Relaxed surfaces of Mo3Nb2Te10 (C2/m)

Miller indices refer to the conventional cell with roughly a = 15.4 Å, b = 3.6 Å, c = 14.4 Å, beta = 94.7°. A slab's termination, or an adsorbate's site, needn't be the most stable one. Unless it was free, the lattice is the bulk crystal's, which may come from another functional.

A (20-1) slab (6 Mo, 4 Nb and 20 Te atoms), relaxed in r2SCAN+D4:
30
Lattice="3.6019 0 0 1.8009 15.9124 0 0 0 25.8037" pbc="T T F"
Te 3.602 11.077 7.397
Te 3.602 4.541 7.514
Te 1.801 14.066 7.572
Te 1.801 1.418 8.059
Te 1.801 7.728 8.052
Nb 1.801 10.349 9.322
Mo 1.801 3.934 9.442
Mo 3.602 13.058 9.453
Mo 3.602 6.227 9.613
Nb 1.801 15.743 9.637
Te 3.602 2.405 10.948
Te 3.602 8.782 10.863
Te 1.801 12.071 11.328
Te 1.801 5.618 11.541
Te 3.602 15.006 11.537
Te 1.801 1.693 14.263
Te 1.801 8.217 14.266
Te 3.602 11.152 14.476
Te 3.602 4.905 14.856
Te 1.801 14.441 14.941
Mo 3.602 1.083 16.191
Nb 3.602 7.48 16.167
Mo 1.801 3.376 16.361
Mo 1.801 10.165 16.351
Nb 3.602 12.874 16.482
Te 1.801 5.893 17.745
Te 3.602 15.495 17.752
Te 3.602 9.157 18.232
Te 3.602 2.769 18.29
Te 1.801 12.146 18.407

A (510) slab (15 Mo, 10 Nb and 50 Te atoms), relaxed in r2SCAN+D4 with the first 21 atoms held:
75
Lattice="11.6884 0 0 -0.8478 14.7231 0 0 0 25.366" pbc="T T F"
Te 11.645 0.002 10.881
Te 4.401 5.9 11.012
Te 8.806 11.906 11.103
Te 5.398 2.338 11.972
Te 9.803 8.344 12.063
Te 2.559 14.241 12.194
Nb 8.091 2.25 12.395
Te 7.98 5.146 12.463
Mo 0.792 8.151 12.46
Te 0.657 10.993 12.496
Mo 5.291 14.404 12.683
Te 10.772 3.091 12.871
Mo 10.638 5.933 12.906
Te 3.449 8.938 12.903
Nb 3.339 11.834 12.971
Te 8.023 14.566 13.172
Te 1.626 5.74 13.303
Te 6.031 11.746 13.394
Te 2.624 2.178 14.263
Te 7.029 8.184 14.354
Te -0.216 14.082 14.485
Te 10.954 2.787 7.316
Te 4.275 3.864 7.424
Te 3.705 8.841 7.597
Te 8.17 14.557 7.588
Te 1.838 5.687 7.763
Te 8.848 9.389 7.806
Te 6.213 11.457 7.756
Te -0.245 12.218 7.895
Te 2.625 0.277 7.967
Nb 1.802 2.77 8.15
Te 7.034 6.306 8.056
Mo 11.609 0.289 8.322
Mo 6.223 8.773 8.44
Mo 4.442 6.416 8.463
Nb 8.9 12.111 8.468
Te 8.124 2.574 9.663
Te 0.828 8.554 9.782
Te 5.332 14.395 9.889
Nb 10.802 2.459 10.096
Te 10.675 5.383 10.123
Te 3.33 11.249 10.171
Mo 3.444 8.361 10.262
Mo 8.028 14.669 10.458
Mo 1.673 6.112 10.616
Te 1.895 3.218 10.738
Nb 6.025 11.94 10.668
Te 6.234 9.013 10.953
Te 5.196 5.071 14.413
Te 9.535 10.866 14.628
Nb 5.405 2.144 14.698
Mo 9.757 7.972 14.75
Mo 2.554 14.138 14.908
Mo 7.985 5.723 15.104
Te 8.099 2.835 15.195
Te 0.754 8.701 15.243
Nb 0.628 11.624 15.27
Te 5.249 14.412 15.477
Te 10.601 5.53 15.584
Te 3.306 11.51 15.703
Nb 2.529 1.973 16.899
Mo 5.207 5.311 16.926
Mo 6.988 7.667 16.903
Mo -0.179 13.795 17.044
Nb 9.628 11.314 17.216
Te 4.395 7.778 17.31
Te 8.804 13.807 17.399
Te -0.014 1.866 17.471
Te 5.216 2.627 17.61
Te 2.582 4.695 17.56
Te 9.592 8.397 17.603
Te 7.725 5.243 17.769
Te 2.412 14.25 17.778
Te 7.154 10.22 17.942
Te 0.476 11.297 18.05

A (001) slab (3 Mo, 2 Nb and 10 Te atoms), relaxed in r2SCAN+D4 with the first 4 atoms held:
15
Lattice="3.6019 0 0 -1.8009 7.4521 0 0 0 27.4451" pbc="T T F"
Te 0 6.74 11.203
Te 1.801 4.536 13.225
Te 0 1.161 14.038
Nb 0 6.566 14.096
Te 1.801 2.246 7.054
Te 1.801 5.959 7.937
Mo 0 3.959 8.239
Mo 1.801 4.748 10.388
Te 0 2.724 10.575
Te 0 5.264 16.457
Mo 1.801 7.314 16.493
Te 1.801 1.985 16.921
Nb 1.801 0.988 19.327
Te 1.801 6.356 19.26
Te 0 2.677 20.548

A (201) slab (6 Mo, 4 Nb and 20 Te atoms), relaxed in r2SCAN+D4:
30
Lattice="3.6019 0 0 -1.8009 17.1126 0 0 0 29.686" pbc="T T F"
Te 0 2.34 7.321
Te 1.801 9.663 8.919
Nb 1.801 1.935 9.356
Te 0 16.444 9.642
Te 0 6.721 11.016
Mo 0 9.369 10.966
Te 0 2.872 11.202
Mo 1.801 17.109 11.721
Te 1.801 14.315 11.828
Te 1.801 10.564 12.578
Mo 1.801 7.847 12.703
Te 1.801 1.007 13.506
Nb 0 15.439 13.567
Te 1.801 5.251 13.901
Te 0 8.081 14.824
Te 0 12.856 14.862
Te 1.801 15.686 15.785
Nb 0 5.498 16.119
Te 0 2.817 16.18
Mo 1.801 13.089 16.983
Te 1.801 10.373 17.108
Te 1.801 6.622 17.858
Mo 1.801 3.828 17.965
Te 1.801 0.952 18.484
Mo 0 11.568 18.72
Te 0 14.215 18.67
Te 0 4.493 20.044
Nb 0 1.889 20.33
Te 1.801 11.274 20.767
Te 1.801 1.484 22.365

A (314) slab (18 Mo, 12 Nb and 60 Te atoms), relaxed in r2SCAN+D4 with the first 35 atoms held:
90
Lattice="9.2046 0 0 -1.8243 19.2509 0 0 0 28.9274" pbc="T T F"
Te 6.206 14.94 11.966
Te 8.265 2.425 12.065
Te 4.475 3.384 12.192
Nb 3.492 14.819 12.2
Mo 8.053 9.851 12.324
Te 5.359 9.802 12.638
Te 1.518 10.66 12.631
Mo 5.266 17.366 13.128
Te -1.174 17.657 13.087
Te 2.502 17.074 13.17
Te 1.634 4.821 13.625
Te 6.998 5.679 13.619
Mo 4.304 5.63 13.932
Nb 8.865 0.662 14.057
Te 7.882 12.096 14.065
Te 4.092 13.055 14.191
Te 6.15 0.54 14.29
Te 2.361 1.499 14.417
Nb 1.378 12.933 14.424
Mo 5.939 7.965 14.549
Te 3.244 7.916 14.863
Te -0.596 8.775 14.856
Te 5.916 15.772 15.312
Te 0.388 15.189 15.395
Mo 3.152 15.481 15.353
Te 8.724 2.936 15.85
Te 4.884 3.794 15.843
Mo 2.189 3.745 16.157
Te 5.768 10.211 16.289
Nb 4.926 18.028 16.282
Te 1.978 11.17 16.416
Te 2.212 17.906 16.515
Nb -0.737 11.048 16.649
Te -1.578 18.865 16.642
Mo 3.824 6.08 16.774
Te 2.523 0.112 6.862
Te 5.473 17.38 7.149
Nb -1.535 18.647 7.971
Te 4.596 2.646 8.164
Te 8.568 1.773 8.694
Te 1.639 9.669 8.821
Mo 2.086 2.01 9.038
Te 6.034 8.404 8.987
Te 3.162 15.485 9.394
Te 6.419 5.625 9.495
Te 1.152 4.479 9.831
Mo -0.781 9.319 9.763
Te -0.806 16.867 9.809
Nb 3.811 4.48 9.898
Nb 5.646 16.674 9.91
Te 3.386 12.721 10.051
Mo 0.782 11.616 10.396
Te 7.345 11.692 10.389
Mo 0.169 0.139 10.789
Te 2.897 0.311 10.856
Te 4.75 18.919 10.873
Te 3.639 6.951 11.37
Te -0.151 7.446 11.453
Nb 1.76 2.578 11.81
Mo 6.341 7.49 11.759
Te 0.731 14.074 11.825
Te 1.168 6.08 17.136
Te 6.542 6.716 17.091
Mo 0.993 13.545 17.542
Te 7.415 13.345 17.626
Te 3.753 13.934 17.61
Te 6.511 1.302 17.879
Te 2.804 1.907 18.049
Mo 0.111 1.877 18.29
Nb 6.408 9.164 18.599
Nb 2.805 16.229 18.558
Te -0.141 9.161 18.656
Te 0.057 16.022 18.713
Mo 1.794 4.195 18.936
Te 3.766 8.053 18.917
Te 5.521 16.873 18.944
Te 8.332 4.275 19.233
Te 4.189 5.334 19.547
Mo -1.076 11.638 19.453
Te 1.662 11.878 19.721
Mo 7.201 0.189 20.061
Te -1.172 19.204 20.159
Te 5.627 11.008 20.328
Nb 0.741 14.214 20.52
Te 2.906 18.392 20.523
Mo -0.179 2.362 20.881
Te 2.952 15.29 21.448
Te 2.154 3.18 21.639
Te 7.704 13.523 21.628
Te 6.678 1.942 21.976
